Relaxed surfaces of LaSe5NaSnPb2 (R3m)

Miller indices refer to the conventional cell with roughly a = 4.3 Å, c = 53.7 Å. A slab's termination, or an adsorbate's site, needn't be the most stable one. Unless it was free, the lattice is the bulk crystal's, which may come from another functional.

A (1 0 -1 10) slab (4 La, 4 Na, 8 Pb, 20 Se and 4 Sn atoms), relaxed in r2SCAN with the first 20 atoms held:
40
Lattice="4.3324 0 0 0 21.9458 0 0 0 25.2207" pbc="T T F"
Se 2.166 15.553 10.903
Na 0 0.034 11.012
Se 2.166 2.186 11.042
Se 2.166 11.001 11.016
La 0 17.664 10.962
Se 2.166 6.51 11.087
Se 2.166 19.729 11.051
Sn 0 4.113 11.227
Pb 0 8.492 11.234
Pb 0 12.988 11.16
Se 0 17.692 13.986
La 2.166 19.802 14.045
Na 2.166 2.172 14.095
Se 0 4.324 14.125
Se 0 13.139 14.099
Se 0 21.868 14.134
Se 0 8.648 14.17
Pb 2.166 15.126 14.243
Sn 2.166 6.251 14.31
Pb 2.166 10.63 14.318
La 2.166 15.366 8.004
Se 0 17.477 8.003
Na 2.166 19.95 8.033
Pb 2.166 10.643 8.138
Se 0 13.397 8.061
Se 0 0.007 8.169
Sn 2.166 1.835 8.233
Pb 2.166 6.153 8.203
Se 0 4.311 8.275
Se 0 8.793 8.272
La 0 0.144 17.039
Na 0 4.198 17.046
Sn 0 8.332 17.03
Pb 0 17.419 16.975
Se 2.166 6.52 17.15
Pb 0 12.837 17.053
Se 2.166 15.468 17.085
Se 2.166 19.924 17.055
Se 2.166 10.957 17.183
Se 2.166 2.053 17.304

A (11-20) slab (5 La, 5 Na, 10 Pb, 25 Se and 5 Sn atoms), relaxed in r2SCAN with the first 10 atoms held:
50
Lattice="7.5039 0 0 2.5013 18.0334 0 0 0 24.3048" pbc="T T F"
Se 2.501 1.64 12.152
Na 5.003 3.511 12.152
Se 7.504 5.263 12.152
Sn 2.501 6.74 12.152
Se 5.003 8.789 12.152
Pb 7.504 10.334 12.152
Se 2.501 12.52 12.152
Pb 5.003 14.071 12.152
Se 7.504 16.326 12.152
La 2.501 18.026 12.152
Se 2.487 1.591 7.836
La 0.098 0.021 7.911
Se 5.032 8.827 7.937
Pb 7.224 10.359 7.922
Se 2.636 12.563 7.908
Se 7.791 16.373 7.883
Se 7.365 5.231 8.047
Pb 4.867 14.066 7.967
Na 4.828 3.546 8.12
Sn 2.057 6.664 8.053
Se 8.665 8.766 9.853
Pb 3.696 10.423 9.906
Se 6.267 12.482 9.921
Pb 8.797 14.168 9.854
Se 3.801 16.247 9.926
La 6.318 18.001 9.871
Se 6.324 1.632 9.961
Na 1.216 3.491 10.014
Se 3.574 5.316 9.982
Sn 6.139 6.848 9.972
Se 6.324 1.632 14.344
Na 1.216 3.491 14.291
Se 3.574 5.316 14.323
Sn 6.139 6.848 14.333
Pb 3.696 10.423 14.398
Se 6.267 12.482 14.383
Se 3.801 16.247 14.379
La 6.318 18.001 14.434
Se 8.665 8.766 14.451
Pb 8.797 14.168 14.451
Na 4.828 3.546 16.185
Se 7.365 5.231 16.258
Sn 2.057 6.664 16.252
Pb 4.867 14.066 16.337
La 0.098 0.021 16.393
Se 5.032 8.827 16.367
Pb 7.224 10.359 16.383
Se 2.636 12.563 16.397
Se 7.791 16.373 16.422
Se 2.487 1.591 16.469

A (10-17) slab (8 La, 8 Na, 16 Pb, 40 Se and 8 Sn atoms), relaxed in r2SCAN with the first 28 atoms held:
80
Lattice="8.6648 0 0 -2.1662 20.0461 0 0 0 29.141" pbc="T T F"
Pb 2.166 8.835 12.494
Pb 6.499 8.835 12.494
Se 0 11.409 12.634
Se 4.332 11.409 12.634
La 2.166 13.485 13.017
La 6.499 13.485 13.017
Se 0 15.513 13.423
Se 4.332 15.513 13.423
Na 2.166 17.742 13.731
Na 6.499 17.742 13.731
Se 0 19.865 14.091
Se 4.332 19.865 14.091
Sn 0 1.694 14.571
Sn 4.332 1.694 14.571
Se 2.166 4.084 14.801
Se 6.499 4.084 14.801
Pb 0 6.019 15.251
Pb 4.332 6.019 15.251
Se 2.166 8.532 15.421
Se 6.499 8.532 15.421
Pb 0 10.474 15.869
Pb 4.332 10.474 15.869
Se 2.166 13.048 16.01
Se 6.499 13.048 16.01
La 0 15.124 16.392
La 4.332 15.124 16.392
Se 2.166 17.152 16.798
Se 6.499 17.152 16.798
Sn 2.165 19.003 8.004
Se 2.266 0.73 8.141
Se 6.395 0.734 8.138
Pb -0.018 2.698 8.501
Pb 4.323 2.741 8.519
Se 2.115 5.162 8.798
Se 6.538 5.155 8.793
Pb 4.325 7.002 9.128
Pb -0.009 7.05 9.161
Se 2.172 9.716 9.437
Se 6.495 9.72 9.44
La 0.003 11.662 9.738
La 4.331 11.668 9.739
Se 2.165 13.758 10.056
Se 6.502 13.761 10.053
Na -0.052 16.11 10.429
Na 4.385 16.111 10.429
Se 2.165 18.153 10.61
Se 6.497 18.164 10.812
Sn -0.126 20.036 11.063
Sn 4.453 20.034 11.065
Se -0.004 2.37 11.281
Se 4.33 2.464 11.39
Pb 2.177 4.346 11.765
Pb 6.484 4.345 11.766
Se 4.333 6.906 12.024
Se 0 6.941 12.088
Na 0.001 19.413 17.087
Na 4.33 19.414 17.087
Se -0.001 1.459 17.375
Se 4.331 1.44 17.494
Sn 2.174 3.266 17.941
Sn 6.487 3.266 17.942
Se 0 5.843 18.239
Se 4.331 5.907 18.158
Pb 2.205 7.767 18.327
Pb 6.457 7.767 18.326
Se -0.001 10.38 18.721
Se 4.332 10.354 18.725
Pb 2.159 12.313 18.931
Pb 6.504 12.312 18.933
Se 0.002 14.746 19.366
Se 4.333 14.755 19.365
La 2.168 16.912 19.703
La 6.499 16.906 19.704
Se 0.003 18.737 20.226
Se 4.332 18.739 20.224
Na 0 0.848 20.34
Na 4.331 0.971 20.432
Se 2.014 2.933 20.649
Se 6.648 2.932 20.649
Sn -0.002 4.599 21.003

A (0001) slab (2 La, 2 Na, 4 Pb, 10 Se and 2 Sn atoms), relaxed in r2SCAN with the first 10 atoms held:
20
Lattice="4.3324 0 0 0 7.5039 0 0 0 33.6734" pbc="T T F"
Se 0 0 13.099
Se 2.166 3.752 13.099
Pb 0 2.501 14.644
Pb 2.166 6.253 14.644
Se 2.166 1.251 16.829
Se 0 5.003 16.829
Pb 0 0 18.381
Pb 2.166 3.752 18.381
Se 0 2.501 20.635
Se 2.166 6.253 20.635
Na 0 0.003 8.264
Se 2.166 6.254 9.532
Se 0 2.49 9.57
Sn 2.166 1.296 11.032
Sn 0 4.937 10.98
La 2.166 1.227 22.287
La 0 5.031 22.336
Se 0 0.01 23.953
Se 2.166 3.738 24.031
Na 0 2.46 25.303

A (0001) slab (3 La, 3 Na, 6 Pb, 15 Se and 3 Sn atoms), relaxed in r2SCAN with the first 15 atoms held:
30
Lattice="7.5039 0 0 3.752 6.4986 0 0 0 33.6734" pbc="T T F"
Se 0 0 13.6
Se 3.752 2.166 13.6
Se 7.504 4.332 13.6
Pb 2.501 0 15.151
Pb 6.253 2.166 15.151
Pb 2.501 4.332 15.151
Se 5.003 0 17.406
Se 1.251 2.166 17.406
Se 5.003 4.332 17.406
La 0 0 19.106
La 3.752 2.166 19.106
La 7.504 4.332 19.106
Se 2.501 0 20.753
Se 6.253 2.166 20.753
Se 2.501 4.332 20.753
Sn 0.003 0.005 8.538
Se 2.371 0.006 9.923
Se 6.324 2.056 9.923
Se 2.57 4.452 9.924
Pb 5 0.001 11.527
Pb 1.254 2.171 11.526
Pb 5.005 4.331 11.527
Na 1.355 2.346 22.806
Na 4.794 4.333 22.807
Na 8.859 6.318 22.807
Se 0.166 0.287 24.329
Se 3.918 1.879 24.329
Se 7.172 4.332 24.329
Sn 2.501 0 25.745
Sn 6.253 2.166 25.745
